Relaxed structures: amorphous Fe70B24Zr6

A learned potential made each cell by melting and quenching, and DFT then relaxed it at 0 K.

A cell of the glass, with its volume free (24 B, 70 Fe and 6 Zr atoms), relaxed in r2SCAN:
100
Lattice="10.2646 0 0 0 10.2646 0 0 0 10.2646" pbc="T T T"
Fe 3.638 3.666 0.061
B 4.988 0.367 0.344
B 6.832 8.315 0.327
Fe 4.172 6.127 0.452
B 9.843 5.298 0.628
Fe 1.821 5.544 0.574
Fe 1.711 9.503 0.724
Fe 5.825 2.226 0.822
Fe 9.493 2.501 0.802
Fe 7.109 0.048 0.89
Fe 4.521 8.661 0.863
Fe 7.702 4.197 1.064
Fe 3.212 1.016 1.225
B 0.946 1.102 1.279
Fe 1.758 2.924 1.306
Fe 6.357 6.624 1.409
Fe 9.563 10.21 1.351
Fe 5.289 4.502 1.578
B 2.909 7.053 1.738
Zr 0.466 7.527 1.832
Fe 8.241 8.294 1.914
B 6.141 8.635 2.121
B 6.552 3.136 2.479
Fe 3.039 4.798 2.481
Fe 8.613 5.98 2.528
Fe 5.313 0.382 2.578
Fe 0.474 4.512 2.555
Fe 7.757 1.413 2.741
Fe 4.371 2.645 2.773
Fe 3.048 8.845 2.875
B 7.148 9.726 3.017
Fe 1.302 0.095 3.079
Fe 10.123 1.891 3.078
Fe 4.616 6.755 3.091
Fe 8.533 3.638 3.309
B 3.415 0.709 3.383
Fe 6.456 4.964 3.491
Fe 2.145 2.506 3.661
Fe 9.147 9.737 3.75
Fe 2.338 6.603 3.937
B 9.357 7.611 3.862
Zr 6.994 7.592 4.27
Fe 6.447 2.615 4.431
B 1.854 4.533 4.36
Fe 0.105 5.956 4.514
Fe 4.736 9.296 4.451
Fe 3.98 4.404 4.74
Fe 0.81 8.541 4.801
Fe 6.853 0.054 5.013
Fe 0.075 3.481 4.972
B 2.89 8.339 4.967
Fe 4.364 1.717 5.068
B 5.521 5.777 5.114
Fe 2.649 0.079 5.209
Fe 8.548 1.816 5.22
Fe 8.149 5.063 5.321
Fe 0.391 0.873 5.382
Fe 4.326 7.227 5.787
B 8.875 9.875 5.779
Fe 2.23 2.747 6.026
Fe 9.046 7.264 6.143
Fe 6.146 4.126 6.165
B 5.82 8.532 6.177
Fe 2.319 5.517 6.259
B 0.81 6.985 6.315
Fe 6.608 6.569 6.729
B 4.678 5.51 6.816
Fe 0.046 4.924 6.9
Fe 4.456 9.818 6.932
B 3.597 1.431 7.137
Zr 6.211 1.65 7.058
Fe 7.513 8.976 7.114
Fe 8.287 3.375 7.159
Fe 2.436 8.153 7.161
Fe 0.027 9.012 7.192
Fe 4.026 3.561 7.343
Fe 1.721 0.377 7.386
Fe 0.285 2.52 7.375
B 8.331 5.629 7.525
Fe 8.825 0.697 7.618
B 1.832 4.058 7.706
B 8.039 7.249 8.137
Fe 3.173 5.611 8.526
Zr 5.279 7.652 8.605
Fe 2.432 2.294 8.711
Zr 0.245 6.733 8.79
B 1.403 9.117 8.886
B 9.371 2.31 8.989
Zr 6.035 4.552 8.951
Fe 6.343 10.111 9.045
Fe 4.67 1.793 9.093
Fe 3.423 9.989 9.12
Fe 8.834 4.372 9.201
Fe 7.381 2.238 9.421
Fe 8.623 8.904 9.445
Fe 0.61 0.839 9.503
Fe 0.789 3.867 9.52
B 8.706 0.761 9.792
Fe 2.618 7.669 9.793
Fe 8.235 6.599 10.235

A cell of the glass, with its volume free (24 B, 70 Fe and 6 Zr atoms), relaxed in r2SCAN:
100
Lattice="10.2979 0 0 0 10.2979 0 0 0 10.2979" pbc="T T T"
Fe 5.583 0.582 0.038
B 5.427 2.662 0.134
B 1.609 4.701 0.339
Fe 1.453 2.408 0.506
Fe 7.528 2.508 0.465
Fe 7.121 5.614 0.527
Fe 1.661 8.264 0.499
Fe 3.559 3.68 0.623
B 3.842 7.971 0.733
B 10.239 9.531 0.731
Fe 3.119 0.226 0.936
Fe 9.567 3.843 0.904
Fe 9.518 7.628 0.853
B 0.511 5.972 1.081
Fe 9.628 1.188 1.216
Fe 2.589 6.209 1.459
Fe 5.083 6.494 1.634
Fe 7.239 7.84 1.671
Fe 5.254 9.37 1.752
Fe 4.745 1.797 1.883
Fe 7.457 0.93 2.326
Fe 1.195 10.176 2.313
B 0.379 2.423 2.407
Fe 1.179 4.391 2.449
Fe 9.015 5.891 2.371
Zr 6.358 3.836 2.47
Fe 3.064 8.375 2.583
Fe 9.139 9.235 2.631
B 6.826 6.206 2.83
Fe 2.488 2.422 2.881
Fe 3.724 4.433 2.899
Fe 0.793 7.393 2.978
Fe 8.777 3.046 3.144
B 3.782 6.487 3.102
B 6.929 9.261 3.055
B 9.602 1.07 3.311
Fe 3.578 0.365 3.401
Fe 5.267 7.92 3.761
Fe 5.746 0.354 3.941
B 1.703 0.878 4.031
B 7.062 1.958 4.191
Fe 7.676 7.636 4.165
B 9.542 6.753 4.342
Fe 7.994 5.318 4.351
Fe 5.278 5.559 4.374
Fe 0.577 2.614 4.518
Fe 4.773 2.564 4.495
Fe 8.065 10.08 4.628
Fe 0.469 5.073 4.719
Fe 2.867 6.375 4.808
Fe 0.167 10.252 4.926
B 9.135 3.842 4.99
B 9.43 8.428 4.973
Fe 2.89 4.013 5.164
Zr 2.928 9.121 5.213
Fe 8.82 1.848 5.358
Fe 0.834 7.398 5.499
Fe 2.607 1.653 5.635
B 4.525 0.672 5.786
B 4.525 7.258 5.76
Fe 5.896 9.15 5.819
B 7.909 8.538 6.027
Fe 6.53 1.309 6.103
Fe 6.515 6.73 6.057
Zr 6.806 3.924 6.231
B 1.366 3.314 6.321
Fe 4.402 5.321 6.787
Fe 9.754 3.679 6.889
Zr 9.082 6.314 6.89
Fe 4.559 2.398 7.047
Fe 1.631 5.401 6.961
Fe 0.737 9.358 7.019
Fe 0.449 1.496 7.093
Fe 8.285 0.036 7.197
Fe 2.822 7.479 7.205
B 8.327 2.213 7.328
Fe 2.98 0.22 7.538
B 0.854 7.387 7.573
Fe 5.031 7.841 7.69
Fe 2.647 3.386 7.999
Fe 7.374 8.241 7.97
Fe 5.515 10.192 8.006
B 9.881 0.067 8.421
Fe 6.656 1.944 8.549
Fe 6.623 5.978 8.467
B 1.745 8.478 8.695
Fe 8.069 3.965 8.776
Fe 5.32 3.938 8.855
Fe 9.834 8.365 8.947
Fe 0.526 4.003 8.961
Fe 9.418 1.951 9.149
Fe 3.806 1.705 9.346
Zr 3.724 6.002 9.341
Fe 1.122 6.353 9.326
Fe 3.663 9.105 9.333
Fe 1.2 0.151 9.594
Fe 9.192 5.775 9.753
B 7.847 7.425 9.841
Fe 5.784 8.003 9.988
Zr 7.947 9.94 10.081

A cell of the glass, with its volume free (24 B, 70 Fe and 6 Zr atoms), relaxed in r2SCAN:
100
Lattice="10.2977 0 0 0 10.2977 0 0 0 10.2977" pbc="T T T"
Fe 1.848 0.416 0.11
Fe 3.753 1.931 0.185
B 0.067 9.59 0.233
Fe 7.5 5.014 0.533
Fe 3.106 5.908 0.453
Fe 5.766 3.297 0.642
B 3.868 4.103 0.701
Fe 1.779 3.533 0.788
Zr 2.028 8.155 0.817
Fe 9.742 7.621 0.959
B 5.696 9.577 0.986
Zr 8.07 10.15 1.055
Fe 10.21 1.72 1.254
Fe 7.318 7.209 1.347
Fe 4.851 7.661 1.332
Fe 9.618 4.233 1.382
Fe 3.888 9.834 1.847
Fe 1.054 5.802 1.854
Fe 5.648 1.233 2.034
Fe 5.145 5.314 2.074
Fe 2.084 1.383 2.176
Fe 7.994 2.7 2.246
B 9.184 6.137 2.208
B 2.95 4.961 2.251
Fe 0.122 9.704 2.403
Fe 3.851 3.088 2.511
B 6.034 3.344 2.802
Fe 6.541 8.995 2.828
B 9.053 1.076 2.941
Fe 7.464 5.182 2.903
B 3.869 1.087 3.129
Fe 3.239 7.137 3.059
Fe 1.369 3.565 3.153
Fe 0.735 7.565 3.391
Fe 2.226 9.667 3.489
Fe 8.64 7.688 3.57
Fe 7.144 0.947 3.776
B 8.797 9.901 3.784
Fe 9.647 5.011 3.944
Fe 5.839 6.971 3.884
Fe 0.451 1.216 4.039
B 5.872 4.694 4.093
Fe 3.932 5.008 4.195
Fe 4.896 2.447 4.494
Fe 7.325 3.353 4.521
Fe 1.672 5.648 4.521
Zr 4.749 9.599 4.626
Fe 2.671 1.551 4.665
B 2.452 8.196 4.777
B 2.745 3.579 4.879
B 10.086 6.85 5.137
Fe 7.495 9.099 5.229
Fe 0.12 9.176 5.241
Fe 8.851 1.601 5.468
Fe 0.729 3.233 5.462
Fe 3.934 6.932 5.622
B 9.036 3.796 5.664
Zr 7.645 5.961 5.752
Fe 6.4 1.52 5.975
B 5.805 7.855 6.075
Fe 2.581 9.958 6.141
Fe 5.561 4.262 6.168
B 4.294 1.112 6.281
Fe 1.597 7.232 6.4
B 7.578 3.302 6.549
Fe 0.018 5.281 6.509
Fe 2.672 4.893 6.603
Fe 0.716 1.174 6.832
Fe 2.868 2.562 6.756
Fe 9.534 7.559 7.041
Fe 8.87 10.01 7.141
B 1.222 3.636 7.48
Fe 7.203 8.26 7.502
Fe 5.687 10.147 7.493
Fe 4.119 8.393 7.588
Fe 9.398 3.272 7.733
Fe 5.655 6.5 7.734
Fe 7.593 1.622 7.938
Fe 4.985 2.545 7.85
B 4.664 4.751 7.928
Fe 3.293 0.763 8.239
Fe 6.903 4.257 8.348
Fe 3.182 6.358 8.34
Zr 1.144 9.122 8.279
Fe 8.149 6.326 8.82
B 7.485 9.987 8.809
Fe 3.141 3.851 8.928
Fe 1.335 2.237 8.968
Fe 9.641 0.839 9.209
B 6.396 2.547 9.235
Zr 0.665 5.541 9.165
Fe 8.955 8.565 9.245
B 8.861 4.336 9.462
B 4.283 7.431 9.605
Fe 6.264 8.335 9.625
Fe 5.854 0.742 9.768
Fe 4.047 9.48 9.809
B 10.101 3.167 9.894
Fe 5.33 5.602 9.925
Fe 8.112 2.538 10.195

A cell of the glass, with its volume free (24 B, 70 Fe and 6 Zr atoms), relaxed in r2SCAN:
100
Lattice="10.268 0 0 0 10.268 0 0 0 10.268" pbc="T T T"
Fe 9.265 5.892 0.082
Fe 6.679 4.893 0.164
Fe 7.746 2.126 0.27
Fe 8.683 8.354 0.491
Fe 3.903 4.152 0.625
Fe 3.368 0.553 0.757
Fe 4.914 8.975 0.899
Fe 1.948 2.343 1.169
Zr 0.528 10.183 1.155
Fe 0.849 7.492 1.267
Fe 3.316 6.631 1.382
Fe 6.374 7.242 1.376
Zr 1.254 4.838 1.491
Fe 6.018 0.856 1.558
B 5.156 5.518 1.584
Fe 8.623 4.03 1.671
B 8.165 6.354 1.746
B 6.988 9.134 1.714
Fe 5.978 3.33 1.916
B 7.655 2.19 2.39
Fe 2.952 8.906 2.445
Fe 8.202 0.229 2.508
Fe 9.846 2.089 2.5
B 4.245 0.331 2.577
Fe 3.933 2.35 2.683
Fe 9.18 8.217 2.699
Fe 6.745 5.268 2.924
Fe 3.926 4.76 3.149
B 0.936 8.684 3.11
B 1.607 2.922 3.202
Fe 9.439 5.751 3.176
Fe 4.784 6.983 3.248
Fe 2.033 0.877 3.3
Fe 5.623 9.252 3.367
B 10.251 3.865 3.467
Fe 2.002 6.902 3.47
Fe 7.23 7.384 3.779
Fe 6.193 1.49 3.959
B 5.623 3.571 4.009
Fe 10.139 10.203 4.012
Fe 7.991 3.507 4.126
Fe 1.713 4.699 4.276
B 3.676 8.312 4.421
Fe 3.886 0.161 4.627
B 8.647 1.278 4.614
B 8.017 5.662 4.694
Fe 7.689 9.546 4.746
Fe 0.332 2.296 4.886
Fe 1.798 8.943 4.99
Fe 5.869 5.371 5.157
Zr 9.71 7.532 5.184
Zr 3.501 3.015 5.321
Fe 3.463 6.333 5.333
Fe 9.969 4.672 5.466
B 1.41 6.119 5.64
Fe 5.362 8.031 5.599
B 7.477 1.001 5.913
Fe 6.312 2.901 5.971
Fe 1.926 0.749 6.132
Fe 5.634 0.188 6.183
Fe 7.364 7.205 6.283
Fe 8.648 2.627 6.482
Fe 7.934 4.907 6.578
B 3.919 0.924 6.693
Zr 9.717 0.028 6.769
Fe 3.462 9.05 6.803
B 0.332 5.971 7.009
Fe 2.03 4.748 7.123
Fe 1.462 7.664 7.088
Fe 7.325 9.292 7.326
Fe 0.626 2.555 7.376
B 5.15 2.12 7.531
Fe 5.94 5.85 7.667
Fe 3.621 6.515 7.695
B 1.63 9.576 7.721
Fe 3.065 2.308 7.808
Fe 7.075 1.288 8.012
Fe 9.15 7.03 7.993
Fe 9.726 4.463 8.141
Fe 5.287 8.327 8.189
Fe 6.883 3.585 8.32
Fe 4.36 4.173 8.476
B 8.772 2.536 8.593
B 7.91 5.42 8.716
Fe 4.583 0.392 8.786
B 8.534 8.869 8.825
Fe 1.601 0.89 9.092
Fe 1.074 6.233 9.064
Fe 0.274 8.683 9.141
Fe 9.119 0.527 9.326
Fe 1.901 3.73 9.307
Fe 7.131 7.268 9.265
B 2.932 5.556 9.628
Zr 2.816 8.416 9.638
B 3.289 2.259 9.831
B 8.491 3.968 9.762
Fe 5.378 2.333 9.893
Fe 4.84 6.41 9.864
Fe 6.881 9.861 9.92
Fe 10.21 2.672 10.14
